Relaxed structures from a DFT study of HF adsorbed on θ-TaN(0001), with a full layer of NH in the places of the next N

They can include metastable forms and reference structures, such as a clean host or a free molecule. Learned potentials proposed many of the starting structures, and made any amorphous part.

A slab (FH13N48Ta48), relaxed in r2SCAN+rVV10 with the first 36 atoms held:
110
Lattice="10.1499 0 0 -5.0749 8.79 0 0 0 28" pbc="T T F"
Ta 0 0 5
Ta 5.075 0 5
Ta 2.537 1.465 5
Ta 7.612 1.465 5
Ta 0 2.93 5
Ta 5.075 2.93 5
Ta -2.537 4.395 5
Ta 2.537 4.395 5
Ta 0 5.86 5
Ta 5.075 5.86 5
Ta -2.537 7.325 5
Ta 2.537 7.325 5
N 3.383 0 6.44
N 8.458 0 6.44
N 0.846 1.465 6.44
N 5.921 1.465 6.44
N -1.692 2.93 6.44
N 3.383 2.93 6.44
N 0.846 4.395 6.44
N 5.921 4.395 6.44
N -1.692 5.86 6.44
N 3.383 5.86 6.44
N -4.229 7.325 6.44
N 0.846 7.325 6.44
Ta 0 0 7.88
Ta 5.075 0 7.88
Ta 2.537 1.465 7.88
Ta 7.612 1.465 7.88
Ta 0 2.93 7.88
Ta 5.075 2.93 7.88
Ta -2.537 4.395 7.88
Ta 2.537 4.395 7.88
Ta 0 5.86 7.88
Ta 5.075 5.86 7.88
Ta -2.537 7.325 7.88
Ta 2.537 7.325 7.88
N 3.383 0 9.312
N 0.845 1.465 9.313
N 5.92 1.464 9.313
N -1.692 2.93 9.313
N 3.383 2.929 9.312
N 0.845 4.395 9.313
N 5.922 4.395 9.313
N -1.692 5.859 9.313
N 3.383 5.86 9.313
N -4.23 7.325 9.312
N 0.845 7.324 9.313
N 3.383 8.789 9.312
Ta 10.148 -0.001 10.769
Ta 2.536 1.465 10.769
Ta 7.611 1.463 10.769
Ta -0.002 2.93 10.771
Ta 5.075 2.929 10.77
Ta -2.537 4.393 10.773
Ta 2.537 4.394 10.769
Ta -0.001 5.857 10.773
Ta 5.075 5.859 10.77
Ta -2.538 7.324 10.768
Ta 2.536 7.322 10.77
Ta -0.002 8.788 10.77
N 3.381 0.001 12.173
N 0.844 1.466 12.175
N 5.918 1.462 12.174
N 3.385 2.929 12.174
N 8.456 2.928 12.177
N 0.847 4.394 12.177
N 5.924 4.394 12.178
N -1.693 5.861 12.178
N 3.386 5.86 12.174
N 0.843 7.321 12.178
N 5.919 7.326 12.173
N 3.382 8.787 12.173
Ta 10.146 0.002 13.637
Ta 2.534 1.467 13.637
Ta 7.608 1.46 13.63
Ta -0.003 2.932 13.643
Ta 5.078 2.928 13.638
Ta -2.535 4.393 13.649
Ta 2.541 4.394 13.63
Ta -0.003 5.855 13.649
Ta 5.08 5.858 13.638
Ta -2.541 7.326 13.626
Ta 2.534 7.319 13.638
Ta -0.005 8.783 13.639
N 3.38 0.001 14.867
N 8.457 0 14.868
N 0.847 1.465 14.872
N 5.921 1.463 14.868
N 3.385 2.932 14.868
N 8.453 2.915 14.877
N 0.862 4.393 14.877
N 5.919 4.396 14.876
N -1.696 5.87 14.89
N 3.386 5.86 14.868
N -4.227 7.329 14.867
N 0.847 7.328 14.876
H 3.38 0.016 15.879
H 8.459 0.005 15.88
H 0.848 1.474 15.884
H 5.926 1.467 15.88
H 8.414 2.806 15.882
H 3.389 2.938 15.88
H 0.983 4.38 15.882
H 5.92 4.401 15.888
H 3.391 5.863 15.88
H -1.811 6.084 15.873
H -4.23 7.342 15.879
H 0.851 7.334 15.888
H -0.932 4.551 16.305
F -0.876 4.452 17.241

A slab (FH13N48Ta48), relaxed in rev-vdW-DF2 with the first 36 atoms held:
110
Lattice="10.1844 0 0 -5.0922 8.8199 0 0 0 28.0952" pbc="T T F"
Ta 0 0 5.017
Ta 5.092 0 5.017
Ta 2.546 1.47 5.017
Ta 7.638 1.47 5.017
Ta 0 2.94 5.017
Ta 5.092 2.94 5.017
Ta -2.546 4.41 5.017
Ta 2.546 4.41 5.017
Ta 0 5.88 5.017
Ta 5.092 5.88 5.017
Ta -2.546 7.35 5.017
Ta 2.546 7.35 5.017
N 3.394 0 6.462
N 8.487 0 6.462
N 0.849 1.47 6.462
N 5.941 1.47 6.462
N -1.698 2.94 6.462
N 3.395 2.94 6.462
N 0.849 4.41 6.462
N 5.941 4.41 6.462
N -1.698 5.88 6.462
N 3.394 5.88 6.462
N -4.243 7.35 6.462
N 0.849 7.35 6.462
Ta 0 0 7.907
Ta 5.092 0 7.907
Ta 2.546 1.47 7.907
Ta 7.638 1.47 7.907
Ta 0 2.94 7.907
Ta 5.092 2.94 7.907
Ta -2.546 4.41 7.907
Ta 2.546 4.41 7.907
Ta 0 5.88 7.907
Ta 5.092 5.88 7.907
Ta -2.546 7.35 7.907
Ta 2.546 7.35 7.907
N 3.394 0 9.344
N 8.486 -0.001 9.344
N 0.848 1.47 9.344
N 5.94 1.47 9.344
N -1.698 2.94 9.344
N 3.394 2.94 9.344
N 0.848 4.411 9.345
N 5.941 4.41 9.344
N -1.696 5.88 9.345
N 3.395 5.88 9.344
N -4.243 7.35 9.344
N 0.848 7.349 9.345
Ta 2.545 1.47 10.805
Ta 7.637 1.468 10.805
Ta -0.001 2.94 10.806
Ta 5.091 2.939 10.805
Ta -2.546 4.409 10.806
Ta 2.545 4.41 10.806
Ta -0.001 5.879 10.811
Ta 5.093 5.879 10.805
Ta -2.545 7.349 10.806
Ta 2.545 7.348 10.806
Ta -0.001 8.818 10.806
Ta 5.092 8.819 10.805
N 3.393 0.002 12.214
N 0.847 1.47 12.214
N 5.94 1.469 12.214
N 3.394 2.941 12.213
N 8.485 2.937 12.214
N 0.848 4.411 12.22
N 5.942 4.409 12.214
N -1.696 5.88 12.22
N 3.397 5.88 12.214
N 0.848 7.349 12.22
N -4.242 7.35 12.213
N 3.394 8.819 12.213
Ta 2.542 1.474 13.682
Ta 7.635 1.464 13.682
Ta -0.005 2.941 13.678
Ta 5.091 2.939 13.68
Ta -2.543 4.406 13.678
Ta 2.546 4.414 13.678
Ta 0 5.879 13.708
Ta 5.097 5.879 13.682
Ta 2.546 7.344 13.678
Ta -2.543 7.352 13.678
Ta -0.005 8.817 13.678
Ta 5.091 8.818 13.68
N 3.392 0.006 14.917
N 8.487 -0.001 14.919
N 0.848 1.472 14.919
N 5.94 1.47 14.919
N 3.395 2.942 14.92
N 8.484 2.935 14.918
N 0.858 4.394 14.934
N 5.943 4.41 14.919
N -1.716 5.88 14.934
N 3.402 5.881 14.917
N -4.241 7.351 14.919
N 0.859 7.367 14.935
H 3.399 0.005 15.939
H 8.496 0.007 15.941
H 0.85 1.47 15.941
H 5.942 1.482 15.941
H -1.693 2.947 15.939
H 3.404 2.945 15.941
H 0.938 4.262 15.944
H 5.94 4.411 15.941
H -1.87 5.884 15.944
H 3.397 5.886 15.939
H -4.244 7.36 15.941
H 0.943 7.514 15.942
H 0.009 5.895 16.406
F 0.005 5.888 17.365

A slab (FH13N48Ta48), relaxed in vdW-DF2 with the first 36 atoms held:
110
Lattice="10.427 0 0 -5.2135 9.03 0 0 0 28.7644" pbc="T T F"
Ta 0 0 5.137
Ta 5.214 0 5.137
Ta 2.606 1.505 5.137
Ta 7.82 1.505 5.137
Ta 0 3.01 5.137
Ta 5.214 3.01 5.137
Ta -2.606 4.515 5.137
Ta 2.606 4.515 5.137
Ta 0 6.02 5.137
Ta 5.213 6.02 5.137
Ta -2.606 7.525 5.137
Ta 2.606 7.525 5.137
N 3.475 0 6.616
N 8.689 0 6.616
N 0.869 1.505 6.616
N 6.083 1.505 6.616
N -1.738 3.01 6.616
N 3.475 3.01 6.616
N 0.869 4.515 6.616
N 6.083 4.515 6.616
N -1.738 6.02 6.616
N 3.475 6.02 6.616
N -4.345 7.525 6.616
N 0.869 7.525 6.616
Ta 0 0 8.095
Ta 5.214 0 8.095
Ta 2.606 1.505 8.095
Ta 7.82 1.505 8.095
Ta 0 3.01 8.095
Ta 5.214 3.01 8.095
Ta -2.606 4.515 8.095
Ta 2.606 4.515 8.095
Ta 0 6.02 8.095
Ta 5.213 6.02 8.095
Ta -2.606 7.525 8.095
Ta 2.606 7.525 8.095
N 3.475 0 9.566
N 8.689 -0.001 9.566
N 0.868 1.505 9.566
N 6.082 1.504 9.566
N -1.738 3.009 9.566
N 3.475 3.01 9.566
N 0.868 4.515 9.567
N 6.083 4.515 9.566
N -1.737 6.019 9.567
N 3.475 6.019 9.566
N -4.344 7.525 9.566
N 0.868 7.524 9.567
Ta 10.426 -0.001 11.064
Ta 2.606 1.505 11.064
Ta 7.819 1.503 11.064
Ta -0.001 3.01 11.065
Ta 5.213 3.009 11.064
Ta -2.606 4.514 11.065
Ta 2.605 4.515 11.065
Ta -0.001 6.019 11.07
Ta 5.214 6.019 11.064
Ta -2.606 7.524 11.065
Ta 2.605 7.523 11.064
Ta -0.001 9.028 11.064
N 3.474 0.002 12.505
N 0.868 1.505 12.505
N 6.081 1.504 12.505
N 3.475 3.011 12.505
N 8.687 3.007 12.505
N 0.868 4.515 12.511
N 6.083 4.514 12.505
N -1.737 6.019 12.511
N 3.478 6.019 12.505
N -4.344 7.525 12.505
N 0.868 7.524 12.51
N 3.475 9.028 12.505
Ta 2.603 1.509 14.01
Ta 7.816 1.499 14.01
Ta -0.006 3.012 14.007
Ta 5.213 3.009 14.009
Ta -2.602 4.511 14.007
Ta 2.605 4.519 14.007
Ta 0 6.02 14.035
Ta 5.219 6.019 14.01
Ta -2.602 7.526 14.007
Ta 2.606 7.518 14.006
Ta -0.006 9.026 14.006
Ta 5.213 9.029 14.009
N 3.473 0.007 15.256
N 8.689 -0.001 15.257
N 0.869 1.507 15.257
N 6.082 1.505 15.257
N 3.476 3.012 15.258
N 8.686 3.005 15.256
N 0.878 4.5 15.274
N 6.084 4.516 15.257
N -1.756 6.021 15.274
N 3.483 6.021 15.256
N -4.343 7.526 15.258
N 0.88 7.544 15.274
H 3.477 0.006 16.273
H 8.695 0.004 16.274
H 0.87 1.504 16.274
H 6.083 1.513 16.274
H -1.738 3.011 16.273
H 3.482 3.013 16.275
H 0.944 4.375 16.28
H 6.081 4.516 16.274
H -1.897 6.015 16.28
H 3.48 6.025 16.273
H -4.345 7.532 16.275
H 0.957 7.678 16.278
H 0.018 6.052 16.901
F 0.018 6.051 17.851
